Relaxed structures: W2GaSi3

One point defect at a time was put into W2GaSi3: Si vacancy (next to 4 Ga, 1 Si and 5 W); W-on-Ga antisite; W vacancy (next to 4 Ga and 6 Si). The perfect cell has 24 atoms. Its lattice was held, and the atoms relaxed.

A neutral Si vacancy (next to 4 Ga, 1 Si and 5 W) in W2GaSi3 (P4mm), 24-atom cell, relaxed in r2SCAN (VASP):
{"group": "I4mm", "cell": {"a": 6.435, "c": 16.061}, "sites": [["Ga", "8c", 0.2423, 0.2423, 0.9161], ["Si", "2a", 0, 0, 0.1692], ["Si", "2a", 0, 0, 0.3366], ["Si", "2a", 0, 0, 0.6764], ["Si", "4b", 0, 0.5, 0.1698], ["Si", "4b", 0, 0.5, 0.3324], ["Si", "8c", 0.2454, 0.2454, 0.5859], ["W", "2a", 0, 0, 0.0147], ["W", "2a", 0, 0, 0.5077], ["W", "4b", 0, 0.5, 0.0087], ["W", "8c", 0.2439, 0.2439, 0.2485]]}

A neutral Si vacancy (next to 4 Ga, 1 Si and 5 W) in W2GaSi3 (P4mm), 24-atom cell, relaxed in PBEsol (VASP):
{"group": "I4mm", "cell": {"a": 6.415, "c": 16.088}, "sites": [["Ga", "8c", 0.241, 0.241, 0.9158], ["Si", "2a", 0, 0, 0.1694], ["Si", "2a", 0, 0, 0.3371], ["Si", "2a", 0, 0, 0.6766], ["Si", "4b", 0, 0.5, 0.1697], ["Si", "4b", 0, 0.5, 0.3326], ["Si", "8c", 0.2454, 0.2454, 0.5859], ["W", "2a", 0, 0, 0.0146], ["W", "2a", 0, 0, 0.5072], ["W", "4b", 0, 0.5, 0.0085], ["W", "8c", 0.2443, 0.2443, 0.2486]]}

A neutral W-on-Ga antisite in W2GaSi3 (P4mm), 24-atom cell, relaxed in r2SCAN (VASP):
{"group": "I4mm", "cell": {"a": 6.435, "c": 16.061}, "sites": [["Ga", "2a", 0, 0, 0.1694], ["Ga", "4b", 0, 0.5, 0.1667], ["Si", "2a", 0, 0, 0.3355], ["Si", "2a", 0, 0, 0.8394], ["Si", "4b", 0, 0.5, 0.3364], ["Si", "8c", 0.2469, 0.2469, 0.0817], ["Si", "8c", 0.2493, 0.2493, 0.4196], ["W", "2a", 0, 0, 0.0008], ["W", "2a", 0, 0, 0.5035], ["W", "2a", 0, 0, 0.6722], ["W", "4b", 0, 0.5, 0.4982], ["W", "8c", 0.248, 0.248, 0.7583]]}

A neutral W-on-Ga antisite in W2GaSi3 (P4mm), 24-atom cell, relaxed in PBEsol (VASP):
{"group": "I4mm", "cell": {"a": 6.415, "c": 16.088}, "sites": [["Ga", "2a", 0, 0, 0.1693], ["Ga", "4b", 0, 0.5, 0.1666], ["Si", "2a", 0, 0, 0.3356], ["Si", "2a", 0, 0, 0.8392], ["Si", "4b", 0, 0.5, 0.3364], ["Si", "8c", 0.2473, 0.2473, 0.0821], ["Si", "8c", 0.2493, 0.2493, 0.4194], ["W", "2a", 0, 0, 0.0007], ["W", "2a", 0, 0, 0.5037], ["W", "2a", 0, 0, 0.6724], ["W", "4b", 0, 0.5, 0.4981], ["W", "8c", 0.2482, 0.2482, 0.7581]]}

A neutral W vacancy (next to 4 Ga and 6 Si) in W2GaSi3 (P4mm), 24-atom cell, relaxed in r2SCAN (VASP):
{"group": "I4mm", "cell": {"a": 6.435, "c": 16.061}, "sites": [["Ga", "8c", 0.2362, 0.2362, 0.9213], ["Si", "2a", 0, 0, 0.1725], ["Si", "2a", 0, 0, 0.3365], ["Si", "2a", 0, 0, 0.6658], ["Si", "2a", 0, 0, 0.8233], ["Si", "4b", 0, 0.5, 0.1687], ["Si", "4b", 0, 0.5, 0.336], ["Si", "8c", 0.2458, 0.2458, 0.0842], ["W", "2a", 0, 0, 0.5073], ["W", "4b", 0, 0.5, 0.0095], ["W", "8c", 0.2484, 0.2484, 0.2493]]}

A neutral W vacancy (next to 4 Ga and 6 Si) in W2GaSi3 (P4mm), 24-atom cell, relaxed in PBEsol (VASP):
{"group": "I4mm", "cell": {"a": 6.415, "c": 16.088}, "sites": [["Ga", "8c", 0.2361, 0.2361, 0.9214], ["Si", "2a", 0, 0, 0.1721], ["Si", "2a", 0, 0, 0.3369], ["Si", "2a", 0, 0, 0.6656], ["Si", "2a", 0, 0, 0.8236], ["Si", "4b", 0, 0.5, 0.1686], ["Si", "4b", 0, 0.5, 0.3363], ["Si", "8c", 0.2446, 0.2446, 0.084], ["W", "2a", 0, 0, 0.5071], ["W", "4b", 0, 0.5, 0.0093], ["W", "8c", 0.2484, 0.2484, 0.2494]]}
